Relaxed structures: Ti3Sr on amorphous ZrO2

The learned potential PET-MAD made the oxide and the electrode by melting and quenching. DFT then relaxed the atoms toward forces of 0.1 eV/Å.

A periodic stack of oxide and electrode (O84Sr11Ti33Zr42), relaxed in r2SCAN:
170
Lattice="10.5 0 0 0 10.5 0 0 0 24.634" pbc="T T T"
Zr 4.074 10.251 0.109
Zr 7.995 1.616 0.309
Zr 3.691 3.174 0.449
O 0.401 5.129 0.415
O 6.092 6.361 0.712
O 7.447 10.084 0.658
O 7.254 3.526 1.124
Zr 9.9 6.624 1.085
O 5.084 8.697 1.056
O 1.871 2.593 1.154
O 9.751 2.575 1.212
O 2.204 10.133 1.22
O 4.607 1.296 1.494
O 2.719 7.159 1.492
O 10.216 0.06 1.667
O 4.122 4.53 1.927
Zr 4.586 6.84 2.047
O 8.207 7.886 2.017
O 7.661 1.405 2.482
O 8.951 5.405 2.541
Zr 8.433 9.834 2.454
Zr 0.99 1.57 2.632
Zr 1.992 8.595 2.647
O 0.239 7.523 2.741
Zr 8.572 3.432 2.768
Zr 5.52 0.935 3.285
O 3.961 8.463 3.351
O 10.31 2.723 3.784
O 5.328 6.041 3.81
O 6.741 9.867 3.788
O 1.387 0.013 3.978
O 2.692 2.484 3.959
Zr 4.042 4.141 3.962
Zr 9.085 7.021 3.989
O 5.677 2.673 4.132
O 9.217 9.255 4.319
O 2.579 5.343 4.383
O 1.903 8.087 4.731
O 4.259 0.308 4.79
O 8.163 3.649 4.769
O 10.062 5.509 5.071
Zr 3.792 8.856 5.332
O 7.619 7.317 5.405
Zr 0.386 9.269 5.639
Zr 2.521 1.343 5.701
Zr 1.415 6.233 5.709
Zr 7.453 9.553 5.7
Zr 10.093 3.512 5.798
O 5.082 4.478 5.837
Zr 5.657 6.535 5.781
Zr 6.716 3.082 6.047
O 7.055 0.989 6.346
O 0.535 1.758 6.339
O 5.674 8.732 6.37
O 3.692 6.972 6.55
O 2.442 9.888 6.599
O 9.168 9.418 6.868
O 3.678 2.222 6.973
O 0.981 4.632 6.994
O 8.658 3.353 7.305
Sr 9.1 6.747 7.344
Sr 9.258 0.977 8.092
Sr 4.136 4.391 8.094
Sr 5.239 0.875 8.248
Sr 2.791 8.242 8.565
Ti 7.614 3.966 8.937
Sr 0.77 4.29 9.428
Sr 6.69 7.714 9.936
Sr 10.248 8.177 10.916
Ti 9.137 2.243 11.193
Ti 7.516 0.311 11.382
Ti 6.506 3.054 11.383
Ti 8.573 4.881 11.448
Ti 4.824 0.529 11.648
Ti 5.159 5.576 11.56
Ti 3.635 3.442 11.74
Ti 3.939 8.34 11.873
Ti 2.029 0.218 12.078
Ti 2.44 6.077 12.085
Ti 0.95 2.78 12.823
Ti 9.697 0.413 13.1
Ti 6.547 8.878 13.058
Ti 7.207 6.19 13.479
Ti 6.487 1.465 13.617
Ti 3.504 1.897 13.649
Ti 8.762 3.087 13.708
Ti 5.763 4.039 13.786
Ti 0.142 5.346 13.789
Ti 1.824 8.213 13.776
Ti 9.107 7.972 13.853
Ti 3.973 9.959 13.919
Ti 4.496 6.8 14.016
Ti 2.83 4.308 14.232
Ti 1.327 0.548 14.669
Ti 7.934 10.218 15.007
Ti 6.781 8.08 15.61
Ti 0.45 3.307 15.722
Ti 2.064 6.279 15.815
Ti 8.633 4.844 15.885
Ti 3.55 8.472 16.091
Ti 8.477 1.943 16.227
Sr 4.752 1.609 16.596
Sr 10.396 8.648 16.759
Sr 5.391 5.414 16.962
O 8.941 5.898 17.607
O 1.147 6.676 17.553
O 6.944 7.897 17.584
O 1.195 3.226 17.736
O 3.329 8.899 17.986
Zr 7.388 9.949 18.117
O 8.297 1.417 18.219
Zr 0.188 4.968 18.174
O 0.663 0.02 18.297
O 5.556 0.124 18.399
O 5.303 3.278 18.376
O 3.185 1.645 18.547
Zr 10.383 1.885 18.517
Zr 2.838 6.965 18.731
Zr 7.231 3.151 18.834
Zr 7.994 6.91 19.112
O 9.1 8.7 19.071
Zr 3.337 3.572 19.186
O 4.425 5.812 19.179
Zr 3.79 10.434 19.333
O 9.531 3.662 19.544
O 7.142 5.017 19.638
O 1.887 5.162 19.662
O 1.48 8.002 19.997
Zr 0.223 9.64 19.993
O 6.39 7.455 20.204
O 9.839 0.922 20.54
O 7.199 10.197 20.515
O 2.105 2.902 20.832
O 4.139 8.846 20.778
O 2.111 10.412 20.753
O 7.485 2.478 20.934
O 9.033 6.341 21.029
O 4.524 1.225 21.068
O 4.361 4.017 21.104
Zr 5.408 5.862 21.102
Zr 8.771 4.26 21.416
Zr 6.02 8.934 21.563
Zr 2.06 4.919 21.809
O 3.477 6.479 21.755
Zr 2.366 8.262 21.837
Zr 8.341 0.641 21.863
Zr 2.568 1.398 22.029
O 0.195 9.234 22.136
Zr 5.591 2.617 22.153
O 0.152 4.213 22.202
O 6.807 4.65 22.174
O 1.054 6.726 22.409
Zr 9.617 7.539 22.624
O 5.976 7.155 22.74
O 7.999 8.941 22.67
O 6.893 1.462 23.229
O 1.151 1.49 23.442
O 5.448 9.608 23.397
O 2.556 9.655 23.378
O 4.001 1.581 23.593
O 8.695 3.542 23.551
O 2.45 3.909 23.559
O 9.343 0.683 23.705
O 5.263 3.813 23.897
O 8.444 6.537 24.101
Zr 0.331 3.375 24.18
Zr 6.994 4.86 24.272
Zr 0.592 10.159 24.302
Zr 6.729 8.228 24.483
O 10.416 8.242 24.532

A periodic stack of oxide and electrode (O84Sr11Ti33Zr42), relaxed in r2SCAN:
170
Lattice="10.5 0 0 0 10.5 0 0 0 24.8275" pbc="T T T"
Zr 7.798 2.071 0.047
O 3.651 3.192 0.049
Zr 2.158 5.264 0.08
O 0.555 0.62 0.463
O 4.124 6.524 0.519
O 5.817 1.584 0.708
Zr 1.857 2.151 0.743
O 8.358 0.354 0.896
O 6.288 4.402 1.034
O 7.798 6.578 1.187
O 1.818 7.027 1.248
O 6.357 8.802 1.18
O 1.542 3.953 1.661
O 9.205 8.684 1.719
Zr 4.791 3.323 1.818
O 3.42 1.258 1.882
Zr 8.361 4.753 1.892
Zr 5.125 10.406 1.882
O 8.273 2.614 2.077
Zr 9.916 0.225 2.232
O 3.685 8.9 2.189
O 3.802 4.864 2.611
Zr 0.249 7.426 2.62
O 0.85 1.675 2.726
O 10.109 5.421 2.664
Zr 3.688 6.828 2.934
O 0.895 9.474 2.917
O 5.81 6.751 3.049
Zr 7.317 8.108 2.951
O 5.638 2.304 3.347
O 6.458 9.932 3.415
Zr 2.403 0.326 3.584
Zr 0.972 3.6 3.695
O 7.404 4.546 3.75
O 1.78 6.999 3.892
O 8.925 0.616 3.993
Zr 7.698 2.429 4.037
O 9.146 7.699 4.077
O 2.782 2.525 4.199
O 9.671 3.085 4.582
O 4.247 0.237 4.758
Zr 6.136 5.75 4.967
O 4.082 6.512 5
O 6.755 7.977 5.112
Zr 4.454 2.36 5.324
O 1.357 0.54 5.403
O 1.353 4.606 5.365
Zr 6.269 10.002 5.532
O 6.652 1.519 5.617
O 5.344 4.108 5.679
Zr 9.901 0.536 5.904
Zr 2.063 6.464 5.857
Zr 8.753 7.694 6.078
O 7.745 5.934 6.308
O 8.22 9.757 6.427
Zr 2.932 10.014 6.432
O 0.076 6.807 6.533
Sr 9.692 4.391 6.662
O 3.609 1.647 7.02
O 2.636 8.088 6.997
O 5.072 9.656 7.101
O 9.839 1.793 7.36
Sr 4.8 7.559 8.227
Sr 1.558 2.15 8.402
Sr 0.839 7.924 8.773
Sr 8.745 0.118 9.048
Sr 4.862 0.849 9.059
Sr 7.271 4.9 10.377
Sr 2.846 5.201 10.705
Ti 3.203 8.838 11.579
Ti 8.914 7.949 11.733
Ti 7.357 1.552 11.87
Ti 2.359 1.361 12.085
Ti 5.132 2.726 12.131
Ti 5.713 7.69 12.07
Ti 10.048 2.814 12.217
Ti 10.42 10.409 12.206
Ti 1.035 7.889 12.271
Ti 9.974 5.538 12.47
Ti 4.776 0.023 12.554
Ti 7.423 9.502 13.24
Ti 7.494 3.742 13.435
Ti 1.788 4.127 13.507
Ti 4.888 5.066 13.661
Ti 7.614 6.794 13.857
Ti 3.127 7.027 13.912
Ti 8.817 1.242 14.026
Ti 2.187 9.744 14.024
Ti 3.674 2.173 14.238
Ti 0.923 1.606 14.339
Ti 9.91 8.846 14.331
Ti 6.224 1.124 14.531
Ti 5.284 8.799 14.701
Ti 9.85 4.033 14.755
Ti 0.569 6.372 14.824
Ti 2.723 5.024 15.863
Ti 7.81 9.86 15.885
Ti 4.766 6.626 16.272
Sr 6.152 3.683 16.45
Ti 8.821 2.097 16.543
Ti 2.157 7.708 16.561
Ti 0.107 0.037 16.734
Ti 0.866 2.805 16.814
Sr 3.596 0.388 17.028
Sr 8.324 6.525 16.996
O 2.381 3.985 17.52
O 8.467 0.22 17.591
O 5.476 6.167 18.082
O 7.926 2.928 18.188
O 1.325 7.523 18.335
Zr 6.737 1.164 18.393
Zr 1.02 5.458 18.414
O 4.778 2.602 18.619
Zr 4.04 4.639 18.653
O 0.345 10.003 18.678
O 0.282 3.291 18.752
O 7.705 8.102 18.815
Zr 5.492 8.233 18.782
O 5.31 10.293 19.044
O 9.509 5.644 19.141
O 2.76 0.174 19.394
Zr 8.903 9.74 19.448
Zr 0.904 1.403 19.579
Zr 8.988 3.656 19.771
O 2.535 5.463 19.762
Zr 1.803 8.849 19.82
O 3.774 8.081 19.966
O 9.347 1.347 20.236
O 7.324 4.92 20.154
Zr 4.272 1.352 20.287
O 2.493 2.433 20.427
O 6.44 1.976 20.519
Zr 8.12 6.765 20.46
O 9.743 8.119 20.647
O 4.758 4.959 20.655
O 6.127 7.464 20.847
O 7.594 9.735 21.151
O 0.908 10.299 21.288
Zr 3.693 6.541 21.391
O 1.775 7.444 21.407
O 0.438 3.711 21.49
Zr 6.201 3.911 21.666
Zr 7.854 1.15 21.832
O 8.353 3.398 21.781
O 4.746 0.148 21.97
O 4.352 2.725 22.072
O 9.138 6.088 22.157
Zr 2.318 3.314 22.287
Zr 5.949 8.955 22.279
Zr 0.131 7.555 22.529
O 2.895 5.194 22.888
O 4.263 7.833 22.991
Zr 9.829 4.343 23.06
Zr 0.586 0.161 23.245
O 6.572 2.347 23.197
O 6.086 5.199 23.158
O 9.319 1.437 23.319
O 2.361 1.41 23.429
O 9.611 9.085 23.443
O 6.952 10.393 23.535
O 6.98 7.729 23.602
Zr 4.704 1.381 23.677
O 1.6 8.877 23.755
O 0.47 6.018 23.902
O 1.087 3.545 24.035
O 4.291 10.098 24.693
O 8.769 3.925 24.774
Zr 6.082 6.238 24.792
Zr 3.211 8.394 24.792
Zr 8.041 9.043 24.754

A periodic stack of oxide and electrode (O84Sr11Ti33Zr42), relaxed in r2SCAN:
170
Lattice="10.5 0 0 0 10.5 0 0 0 24.7494" pbc="T T T"
O 2.026 0.174 0.066
Zr 8.312 8.931 0.297
Zr 9.284 3.835 0.352
O 4.435 9.276 0.42
O 0.673 2.642 0.579
Zr 6.277 5.73 0.638
O 7.712 2.473 0.748
Zr 5.659 2.4 0.913
O 1.804 8.123 1.049
O 6.827 7.744 1.249
O 10.17 0.123 1.321
O 0.221 5.004 1.356
O 4.462 6.436 1.502
O 2.701 4.097 1.585
O 9.427 7.861 1.583
O 7.272 10.213 1.712
O 4.604 0.971 1.999
O 5.609 4.153 2.018
O 7.861 5.383 2.03
Zr 1.679 9.983 1.96
Zr 0.643 6.738 2.072
Zr 8.639 1.196 2.317
Zr 5.458 9.366 2.298
O 9.426 3.11 2.496
Zr 1.095 3.251 2.651
Zr 3.865 5.065 3.04
O 1.731 1.255 3.062
Zr 7.99 7.179 3.098
O 6.845 2.065 3.159
O 2.378 6.577 3.163
O 3.387 9.41 3.213
Zr 7.256 4.079 3.506
O 5.987 7.887 3.686
O 10.073 6.739 3.757
O 0.748 9.364 3.806
O 3.295 3.214 3.977
Zr 3.799 1.099 4.051
O 5.646 10.386 4.221
O 8.991 0.864 4.28
O 5.538 4.643 4.406
O 7.871 5.753 4.605
O 0.557 3.034 4.703
O 8.25 8.468 4.728
Zr 2.959 7.78 4.782
Zr 0.555 0.874 5.099
Zr 6.927 1.331 5.126
Zr 10.222 8.295 5.105
O 3.573 5.846 5.234
O 2.515 0.567 5.529
O 7.612 3.216 5.489
O 4.966 1.983 5.607
Zr 6.352 8.665 5.659
Zr 4.25 3.92 5.856
O 1.419 7.543 6.024
O 4.359 8.421 6.053
O 10.328 9.861 6.382
Zr 7.491 5.097 6.548
O 7.091 10.37 6.491
Zr 0.632 3.733 6.595
O 0.396 1.827 6.979
O 2.6 3.678 7.024
O 6.746 7.142 7.039
O 9.543 4.868 7.071
O 5.577 4.524 7.327
Sr 4.226 6.744 7.881
Sr 8.899 0.711 7.955
Sr 2.803 1.27 8.024
Sr 0.528 8.084 8.315
Ti 7.392 6.99 9.027
Ti 9.022 4.933 9.056
Ti 6.279 4.235 9.205
Ti 6.015 0.547 10.622
Ti 8.03 2.66 10.716
Ti 10.481 1.78 10.935
Ti 3.8 8.902 10.939
Ti 2.724 4.196 10.958
Ti 1.975 6.928 11.098
Ti 8.789 9.954 11.065
Ti 9.423 7.193 11.18
Ti 1.161 9.717 11.162
Ti 10.412 4.516 11.322
Ti 4.823 5.873 11.301
Ti 6.605 8.02 11.334
Ti 7.536 5.194 11.437
Ti 5.342 3.066 11.524
Ti 3.427 0.973 11.637
Ti 1.651 2.629 12.806
Ti 7.464 1.06 12.889
Ti 5.353 9.656 12.911
Ti 1.52 5.324 13.245
Ti 10.374 0.279 13.251
Ti 9.465 2.928 13.268
Ti 3.665 7.256 13.288
Ti 0.632 7.986 13.305
Ti 8.303 8.599 13.345
Ti 4.05 4.384 13.543
Ti 9.14 5.807 13.593
Ti 6.316 6.396 13.621
Ti 2.697 9.802 13.574
Ti 6.781 3.603 13.827
Ti 4.899 1.654 13.903
Sr 1.748 1.922 15.987
Sr 8.107 0.955 16.184
Sr 5.307 9.036 16.373
Sr 2.256 6.209 16.464
Sr 9.062 7.882 16.673
Sr 9.401 4.14 17.148
Sr 5.245 4.061 17.251
O 1.364 3.902 17.491
O 7.575 9.555 17.485
O 0.514 0.425 17.592
O 0.757 7.743 17.716
O 3.478 8.13 17.71
Zr 1.849 9.37 17.977
O 8.729 2.064 18.436
O 5.149 10.441 18.377
O 9.35 6.053 18.526
O 3.557 5.4 18.564
O 6.221 7.319 18.65
O 6.955 4.394 18.889
O 3.863 2.611 19.135
Zr 2.25 3.843 19.207
Zr 10.096 0.797 19.374
Zr 4.283 7.207 19.35
Zr 6.912 9.559 19.379
O 2.652 10.319 19.602
Zr 0.26 7.026 19.654
Zr 7.717 6.347 19.768
Zr 4.41 0.84 19.908
O 0.396 9.31 19.918
O 0.879 2.382 20.016
Zr 7.598 2.921 20.042
O 6.473 1.154 20.243
O 2.352 7.594 20.289
O 1.239 5.063 20.559
O 5.146 8.848 20.578
O 8.94 4.469 20.951
O 9.036 1.72 21.089
O 4.377 6.249 21.24
Zr 9.214 8.809 21.351
Zr 2.071 9.409 21.417
Zr 10.47 3.196 21.723
O 6.944 5.934 21.739
O 7.317 9.809 21.781
O 6.533 3.112 21.86
O 0.295 7.197 21.896
O 3.587 0.308 21.982
Zr 2.357 6.173 22.005
Zr 6.25 7.957 22.096
O 3.292 4.257 22.394
Zr 5.353 4.691 22.417
O 0.473 10.119 22.418
Zr 9.063 5.994 22.529
Zr 7.491 1.179 22.669
O 2.926 8.151 22.845
O 1.376 2.27 22.914
O 0.111 4.677 23.238
O 8.287 7.853 23.297
O 9.258 2.458 23.414
O 5.34 6.669 23.714
O 8.729 0.058 23.882
O 5.895 1.069 23.941
Zr 3.893 0.43 23.959
Zr 0.194 0.905 24.037
O 2.406 5.856 24.101
O 8.104 5.244 24.228
Zr 2.234 3.722 24.263
O 5.606 4.089 24.29
O 3.72 2.333 24.556
Zr 3.517 7.448 24.733
